Relaxed structures: P63/mmc Nb4AlC3(0001) on Fm-3m NbN(100)

8 cells of Nb4AlC3(0001) on 7 of NbN(100), with [11-20] along [011]; the film is strained by +0.4% and −0.7% in the plane and +0.2% along its normal. The learned potential PET-MAD placed the film on the substrate, for up to three pairs of terminations. DFT then relaxed up to 6 Å on each side of the interface, with the rest of the substrate held and the rest of the film rigid, and the same atoms of each slab alone.

The strained slab of P63/mmc Nb4AlC3(0001) alone (8 Al, 24 C and 32 Nb atoms), relaxed in r2SCAN+rVV10:
64
Lattice="3.1143 0 0 0 21.8 0 0 0 23.04" pbc="T T F"
Nb 0.009 0.138 6.624
Nb 1.566 2.863 6.624
Nb 0.009 5.588 6.624
Nb 1.566 8.313 6.624
Nb 0.009 11.038 6.624
Nb 1.566 13.763 6.624
Nb 0.009 16.488 6.624
Nb 1.566 19.213 6.624
C 0.009 1.952 7.751
C 1.566 4.677 7.751
C 0.009 7.402 7.751
C 1.566 10.127 7.751
C 0.009 12.852 7.751
C 1.566 15.577 7.751
C 0.009 18.302 7.751
C 1.566 21.027 7.751
Nb 1.566 1.043 9.077
Nb 0.009 3.768 9.077
Nb 1.566 6.493 9.077
Nb 0.009 9.218 9.077
Nb 1.566 11.943 9.077
Nb 0.009 14.668 9.077
Nb 1.566 17.393 9.077
Nb 0.009 20.118 9.077
C 0.009 0.13 10.421
C 1.566 2.854 10.421
C 0.009 5.58 10.421
C 1.566 8.305 10.421
C 0.009 11.029 10.421
C 1.566 13.755 10.421
C 0.009 16.479 10.421
C 1.566 19.204 10.421
Nb 0.01 1.941 11.744
Nb 1.567 4.666 11.744
Nb 0.01 7.391 11.744
Nb 1.567 10.116 11.744
Nb 0.01 12.841 11.744
Nb 1.567 15.566 11.744
Nb 0.01 18.291 11.744
Nb 1.567 21.016 11.744
C 1.565 1.03 13.045
C 0.008 3.755 13.045
C 1.565 6.48 13.045
C 0.008 9.205 13.045
C 1.565 11.93 13.045
C 0.008 14.655 13.045
C 1.565 17.38 13.045
C 0.008 20.105 13.045
Nb 0.008 0.12 14.222
Nb 1.565 2.845 14.222
Nb 0.008 5.57 14.222
Nb 1.565 8.295 14.222
Nb 0.008 11.02 14.222
Nb 1.565 13.745 14.222
Nb 0.008 16.47 14.222
Nb 1.565 19.195 14.222
Al 0.014 1.938 16.432
Al 1.571 4.663 16.432
Al 0.014 7.388 16.432
Al 1.571 10.114 16.432
Al 0.014 12.838 16.432
Al 1.571 15.563 16.432
Al 0.014 18.288 16.432
Al 1.571 21.014 16.432

The interface (8 Al, 24 C, 42 N and 74 Nb atoms), relaxed in r2SCAN+rVV10:
148
Lattice="3.1143 0 0 0 21.8 0 0 0 38.4" pbc="T T F"
N 0.008 0.002 7.508
N 0.008 3.116 7.508
N 0.008 6.23 7.508
N 0.008 9.345 7.508
N 0.008 12.459 7.508
N 0.008 15.573 7.508
N 0.008 18.687 7.508
Nb 1.563 1.557 7.783
Nb 1.563 4.672 7.783
Nb 1.563 7.786 7.783
Nb 1.563 10.9 7.783
Nb 1.563 14.015 7.783
Nb 1.563 17.129 7.783
Nb 1.563 20.243 7.783
Nb 0.001 0.001 9.706
Nb 0.001 3.116 9.706
Nb 0.001 6.23 9.706
Nb 0.001 9.344 9.706
Nb 0.001 12.458 9.706
Nb 0.001 15.573 9.706
Nb 0.001 18.687 9.706
N 1.558 1.559 9.894
N 1.558 4.673 9.894
N 1.558 7.788 9.894
N 1.558 10.902 9.894
N 1.558 14.016 9.894
N 1.558 17.13 9.894
N 1.558 20.245 9.894
N 0 0 12.059
Nb 1.557 1.557 12.059
N 0 3.114 12.059
Nb 1.557 4.671 12.059
N 0 6.229 12.059
Nb 1.557 7.786 12.059
N 0 9.343 12.059
Nb 1.557 10.9 12.059
N 0 12.457 12.059
Nb 1.557 14.014 12.059
N 0 15.571 12.059
Nb 1.557 17.129 12.059
N 0 18.686 12.059
Nb 1.557 20.243 12.059
N 1.557 1.618 14.172
Nb 3.114 3.303 14.156
Nb 0.001 6.323 14.186
Nb 0.003 9.291 14.164
Nb 0.005 12.216 14.154
N 1.56 13.835 14.171
Nb 0.001 18.479 14.159
N 1.557 20.147 14.154
Nb 0.003 15.404 14.258
Nb 0 21.764 14.289
N 1.558 4.8 14.406
N 1.558 17.004 14.4
N 1.559 7.802 14.497
N 1.56 10.765 14.517
N 0 3.091 16.323
Nb 1.556 14.065 16.339
Nb 1.557 20.391 16.304
Nb 1.558 1.559 16.402
N 0 12.459 16.446
N 3.113 15.639 16.421
N 3.114 18.75 16.386
N 0.001 6.16 16.516
N 0 0.053 16.575
N 0.001 9.304 16.632
Nb 1.558 4.577 16.702
Nb 1.556 17.189 16.682
Nb 1.558 7.706 16.826
Nb 1.558 10.896 16.774
N 1.558 20.265 18.422
N 1.558 1.5 18.48
N 1.558 14.019 18.456
Nb 0.001 3.124 18.566
Nb 0.001 12.47 18.639
Nb 0.002 15.561 18.572
Nb 0.001 18.582 18.577
Nb 0.001 6.418 18.739
Nb 0.001 9.524 18.738
N 1.558 4.755 18.912
Nb 0 21.758 18.932
N 1.558 7.963 19.089
N 1.558 17.084 19.073
N 1.558 11.001 19.178
Al 1.558 4.82 20.842
Al 1.558 7.831 21.018
Al 1.558 16.644 21.036
Al 1.558 11.103 21.133
Al 0.001 2.577 21.241
Al 0.001 14.134 21.161
Al 0.001 19.497 21.244
Al 1.558 21.792 21.274
Nb 0.001 6.479 23.18
Nb 1.558 9.253 23.314
Nb 0.001 12.001 23.308
Nb 0.001 17.427 23.322
Nb 0.001 1.024 23.437
Nb 1.558 3.733 23.367
Nb 1.558 14.703 23.388
Nb 1.558 20.127 23.457
C 0.001 4.708 24.512
C 1.558 7.403 24.472
C 0.001 10.151 24.492
C 1.558 12.881 24.541
C 1.558 1.957 24.602
C 0.001 15.615 24.562
C 1.558 18.294 24.571
C 0.001 21.028 24.637
Nb 1.558 5.622 25.799
Nb 0.001 8.334 25.804
Nb 1.558 11.055 25.812
Nb 1.558 16.504 25.845
Nb 1.558 0.15 25.892
Nb 0.001 2.884 25.867
Nb 0.001 13.771 25.853
Nb 0.001 19.209 25.875
C 0.001 1.064 27.183
C 1.558 3.789 27.183
C 0.001 6.514 27.183
C 1.558 9.239 27.183
C 0.001 11.964 27.183
C 1.558 14.689 27.183
C 0.001 17.414 27.183
C 1.558 20.139 27.183
Nb 1.558 1.98 28.482
Nb 0 4.705 28.482
Nb 1.558 7.43 28.482
Nb 0 10.155 28.482
Nb 1.558 12.88 28.482
Nb 0 15.605 28.482
Nb 1.558 18.33 28.482
Nb 0 21.055 28.482
C 1.557 0.162 29.858
C 0 2.887 29.858
C 1.557 5.612 29.858
C 0 8.337 29.858
C 1.557 11.062 29.858
C 0 13.787 29.858
C 1.557 16.512 29.858
C 0 19.237 29.858
Nb 3.113 1.075 30.968
Nb 1.556 3.799 30.968
Nb 3.113 6.524 30.968
Nb 1.556 9.249 30.968
Nb 3.113 11.974 30.968
Nb 1.556 14.7 30.968
Nb 3.113 17.424 30.968
Nb 1.556 20.149 30.968

The strained slab of P63/mmc Nb4AlC3(0001) alone (8 Al, 24 C and 32 Nb atoms), relaxed in r2SCAN+rVV10:
64
Lattice="3.1143 0 0 0 21.8 0 0 0 23.04" pbc="T T F"
Al 0.003 2.64 6.584
Al 1.56 5.362 6.583
Al 0.003 8.089 6.584
Al 1.56 10.813 6.583
Al 0.003 13.537 6.583
Al 1.56 16.265 6.584
Al 0.003 18.987 6.583
Al 1.56 21.713 6.583
Nb 0.002 0.821 8.813
Nb 1.559 3.546 8.813
Nb 0.002 6.271 8.813
Nb 1.559 8.996 8.813
Nb 0.002 11.72 8.813
Nb 1.559 14.446 8.813
Nb 0.002 17.171 8.813
Nb 1.559 19.895 8.813
C 1.559 1.733 10.018
C 0.002 4.458 10.017
C 1.559 7.183 10.018
C 0.002 9.908 10.018
C 1.559 12.633 10.017
C 0.002 15.357 10.018
C 1.559 18.083 10.018
C 0.002 20.808 10.017
Nb 0.002 2.643 11.312
Nb 1.559 5.367 11.312
Nb 0.002 8.093 11.312
Nb 1.559 10.817 11.312
Nb 0.002 13.542 11.311
Nb 1.559 16.267 11.312
Nb 0.002 18.992 11.312
Nb 1.559 21.718 11.312
C 0.002 0.831 12.648
C 1.559 3.556 12.648
C 0.002 6.281 12.648
C 1.559 9.006 12.648
C 0.002 11.731 12.648
C 1.559 14.456 12.648
C 0.002 17.181 12.648
C 1.559 19.906 12.648
Nb 1.559 1.747 13.947
Nb 0.002 4.472 13.947
Nb 1.559 7.197 13.947
Nb 0.002 9.922 13.947
Nb 1.559 12.647 13.947
Nb 0.002 15.372 13.947
Nb 1.559 18.097 13.947
Nb 0.002 20.822 13.947
C 0.001 2.654 15.322
C 1.558 5.379 15.322
C 0.001 8.104 15.322
C 1.558 10.829 15.322
C 0.001 13.554 15.322
C 1.558 16.279 15.322
C 0.001 19.004 15.322
C 1.558 21.729 15.322
Nb 0 0.842 16.433
Nb 1.557 3.567 16.433
Nb 0 6.292 16.433
Nb 1.557 9.017 16.433
Nb 0 11.742 16.433
Nb 1.557 14.467 16.433
Nb 0 17.192 16.433
Nb 1.557 19.917 16.433
